Relaxed surfaces of LiAl5Sb4Te2 (C2)

Miller indices refer to the conventional cell with roughly a = 22.2 Å, b = 6.2 Å, c = 12.5 Å, beta = 124.0°. A slab's termination, or an adsorbate's site, needn't be the most stable one. Unless it was free, the lattice is the bulk crystal's, which may come from another functional.

A (50-2) slab (50 Al, 10 Li, 40 Sb and 20 Te atoms), relaxed in r2SCAN:
120
Lattice="6.1645 0 0 0 52.6516 0 0 0 23.2665" pbc="T T F"
Te 1.762 26.297 6.641
Sb 1.821 34.924 6.667
Sb 1.368 30.61 6.956
Sb 1.559 39.241 7.005
Sb 1.519 8.234 7.135
Te 1.442 17.239 7.112
Te 1.453 21.491 7.096
Sb 1.6 43.668 7.085
Sb 1.623 47.93 7.061
Sb 1.558 52.327 7.114
Sb 1.512 3.97 7.181
Te 1.477 12.501 7.211
Li 2.838 14.876 7.446
Li 2.863 23.909 7.363
Al 2.65 28.412 7.594
Al 2.742 32.769 7.667
Al 2.906 37.041 7.68
Al 2.693 19.354 7.822
Al 2.774 41.437 7.775
Al 2.821 50.128 7.844
Al 2.772 10.378 7.933
Al 2.961 45.805 7.93
Al 2.828 1.832 7.962
Al 2.827 6.096 7.985
Li 0.264 25.99 8.933
Li 0.364 34.815 9.084
Te 4.795 23.751 9.244
Sb 4.756 14.936 9.316
Te 4.721 28.254 9.273
Al 0.136 30.453 9.313
Te 4.913 37.021 9.338
Al 0.159 39.249 9.265
Al 0.181 43.61 9.338
Al 0.14 17.066 9.446
Sb 4.78 19.327 9.412
Al 0.089 21.573 9.376
Te 4.738 32.653 9.443
Al 0.278 47.931 9.378
Al 0.213 52.306 9.435
Al 0.198 8.345 9.485
Al 0.161 12.818 9.505
Sb 4.788 41.421 9.463
Sb 4.856 50.109 9.519
Sb 4.868 1.844 9.647
Al 0.337 4.005 9.62
Sb 4.829 10.561 9.566
Sb 4.855 6.148 9.668
Sb 4.905 45.787 9.653
Sb 1.675 25.974 11.317
Al 3.271 23.839 11.431
Sb 1.69 21.627 11.526
Al 3.203 28.116 11.523
Sb 1.651 30.328 11.543
Li 3.235 36.866 11.483
Al 3.423 14.99 11.633
Sb 1.752 17.161 11.597
Al 3.196 19.408 11.572
Al 3.199 32.513 11.649
Te 1.656 34.629 11.574
Te 1.631 39.153 11.574
Al 3.222 41.315 11.633
Al 3.199 50.118 11.618
Al 3.203 1.864 11.743
Sb 1.69 8.352 11.74
Al 3.196 10.571 11.694
Sb 1.752 12.818 11.669
Te 1.631 43.477 11.692
Te 1.656 48.001 11.693
Sb 1.651 52.303 11.723
Al 3.271 6.14 11.836
Li 3.235 45.765 11.783
Sb 1.675 4.005 11.95
Sb 4.855 23.831 13.598
Al 0.337 25.974 13.646
Sb 4.868 28.135 13.62
Sb 4.905 36.843 13.614
Sb 4.829 19.418 13.7
Sb 4.856 32.522 13.748
Al 0.14 12.913 13.821
Al 0.161 17.161 13.762
Al 0.198 21.634 13.782
Al 0.213 30.325 13.831
Sb 4.788 41.21 13.803
Te 4.738 49.977 13.824
Al 0.089 8.406 13.891
Sb 4.78 10.652 13.854
Al 0.278 34.7 13.889
Al 0.181 39.02 13.928
Te 4.913 45.61 13.928
Te 4.721 1.725 13.994
Te 4.795 6.229 14.022
Sb 4.756 15.043 13.95
Al 0.159 43.382 14.002
Al 0.136 52.178 13.953
Li 0.364 47.816 14.183
Li 0.264 3.989 14.333
Al 2.772 19.601 15.333
Al 2.827 23.883 15.282
Al 2.828 28.147 15.305
Al 2.961 36.826 15.336
Al 2.693 10.625 15.445
Al 2.821 32.503 15.423
Al 2.774 41.193 15.492
Al 2.906 45.589 15.587
Al 2.742 49.862 15.599
Al 2.65 1.567 15.672
Li 2.838 15.103 15.82
Li 2.863 6.07 15.904
Te 1.477 17.478 16.056
Sb 1.519 21.745 16.131
Sb 1.512 26.009 16.085
Te 1.453 8.488 16.17
Te 1.442 12.741 16.155
Sb 1.558 30.303 16.153
Sb 1.623 34.701 16.206
Sb 1.6 38.963 16.182
Sb 1.559 43.39 16.261
Sb 1.368 52.021 16.311
Te 1.762 3.682 16.626
Sb 1.821 47.707 16.599

A (20-1) slab (10 Al, 2 Li, 8 Sb and 4 Te atoms), relaxed in r2SCAN with the first 10 atoms held:
24
Lattice="6.1645 0 0 3.0823 11.152 0 0 0 24.1974" pbc="T T F"
Al 3.11 1.678 10.177
Sb 4.698 10.681 10.427
Al 6.273 8.645 11.042
Sb 4.724 6.461 11.41
Al 6.216 4.297 11.848
Sb 4.779 2.102 12.217
Al 0.284 0 12.686
Sb 7.861 9.05 13.155
Al 3.134 6.855 13.524
Sb 1.642 4.691 13.961
Te 4.503 5.675 7.121
Te 4.446 1.425 7.885
Al 5.639 3.681 8.184
Li 8.998 10.364 8.516
Te 7.609 8.081 8.832
Al 3.099 6.111 9.278
Sb 1.617 3.891 9.735
Al 3.196 2.506 14.345
Al 5.835 9.241 14.772
Sb 1.648 0.438 14.989
Al 5.753 5.174 15.52
Sb 4.416 7.367 15.911
Li 5.827 1.057 16.603
Te 4.389 3.256 16.635

A (310) slab (30 Al, 6 Li, 24 Sb and 12 Te atoms), relaxed in r2SCAN with the first 24 atoms held:
72
Lattice="12.4827 0 0 -6.2092 13.0581 0 0 0 25.3497" pbc="T T F"
Al 0.074 0.04 11.54
Al 6.158 0.181 11.55
Te 10.93 2.208 11.525
Al -0.032 4.424 11.548
Sb 4.606 6.719 11.493
Al -0.139 8.769 11.517
Te 4.796 10.991 11.541
Sb 4.639 2.38 11.593
Sb -1.64 6.571 11.581
Sb -1.584 11.013 11.588
Al 6.209 4.604 11.727
Al 6.261 8.779 11.658
Li 3.078 11.011 13.641
Al 3.099 2.264 13.745
Sb 1.576 4.463 13.695
Al 3.191 6.622 13.705
Al 9.228 6.588 13.74
Te 1.488 8.76 13.684
Al -3.163 10.98 13.734
Sb 1.52 0.118 13.785
Te 7.623 0.07 13.763
Li 9.34 2.17 13.777
Sb 7.812 4.375 13.844
Sb 7.779 8.828 13.857
Te 4.851 6.649 6.823
Te 4.831 10.906 6.823
Sb 10.632 2.167 6.956
Sb 4.466 2.351 6.977
Sb -1.773 6.615 6.951
Sb -1.721 11.072 6.951
Al 12.055 0.087 7.748
Al -0.63 4.366 7.738
Al 6.018 8.783 7.73
Al 5.87 4.424 7.807
Al -0.576 8.843 7.786
Al 5.784 0.183 7.862
Li 3.177 6.652 9.158
Li 3.249 10.887 9.245
Al 9.281 2.229 9.311
Al 3.193 2.27 9.341
Te 1.498 4.417 9.321
Al -3.068 6.609 9.306
Al -2.997 10.974 9.305
Sb 1.626 0.085 9.373
Te 1.46 8.766 9.395
Sb 7.841 0.015 9.468
Sb 7.83 4.481 9.533
Sb 7.903 8.814 9.505
Sb 4.732 11.086 15.813
Al 6.109 0.074 15.936
Sb 4.699 2.347 15.881
Te 10.987 2.322 15.917
Al 0.082 4.423 15.945
Te -1.594 6.568 15.889
Sb 4.727 6.737 15.893
Sb -1.624 10.946 15.905
Al 6.293 4.541 16.042
Al -0.051 8.769 15.957
Al 0.029 0.161 16.106
Al 6.295 8.956 16.184
Al 2.703 10.907 17.39
Al 2.653 2.323 17.531
Al 2.656 6.645 17.479
Al -3.688 10.971 17.635
Li 8.954 2.372 17.773
Li 8.936 6.525 17.956
Te 1.395 13.046 18.08
Sb 1.335 8.799 18.212
Te 7.357 4.422 18.344
Sb 1.356 4.507 18.275
Sb 1.417 0.187 18.388
Sb 7.605 8.859 18.444

A (001) slab (10 Al, 2 Li, 8 Sb and 4 Te atoms), relaxed in r2SCAN with the first 9 atoms held:
24
Lattice="6.1645 0 0 -3.0823 11.116 0 0 0 24.0733" pbc="T T F"
Li 0.008 4.378 10.457
Te 1.593 6.476 11.051
Al 0.109 8.659 11.347
Sb 1.696 10.77 11.756
Al 3.11 1.706 12.12
Te 4.609 3.922 12.681
Al 3.084 6.109 13.169
Sb -1.44 8.189 13.511
Al 3.134 10.298 13.931
Sb 5.088 0.319 7.219
Te -1.106 4.788 7.952
Al 4.099 2.521 8.224
Li 3.211 6.476 8.845
Al 0.074 10.905 8.871
Sb -1.435 8.831 9.161
Al -2.882 11.046 9.563
Sb 1.895 2.128 9.784
Sb 1.535 1.402 14.239
Al 0.078 3.624 14.86
Al 0.57 7.854 15.161
Sb 1.801 5.58 15.471
Al 3.66 1.012 15.802
Sb 1.837 9.882 16.243
Te 4.783 3.009 16.918
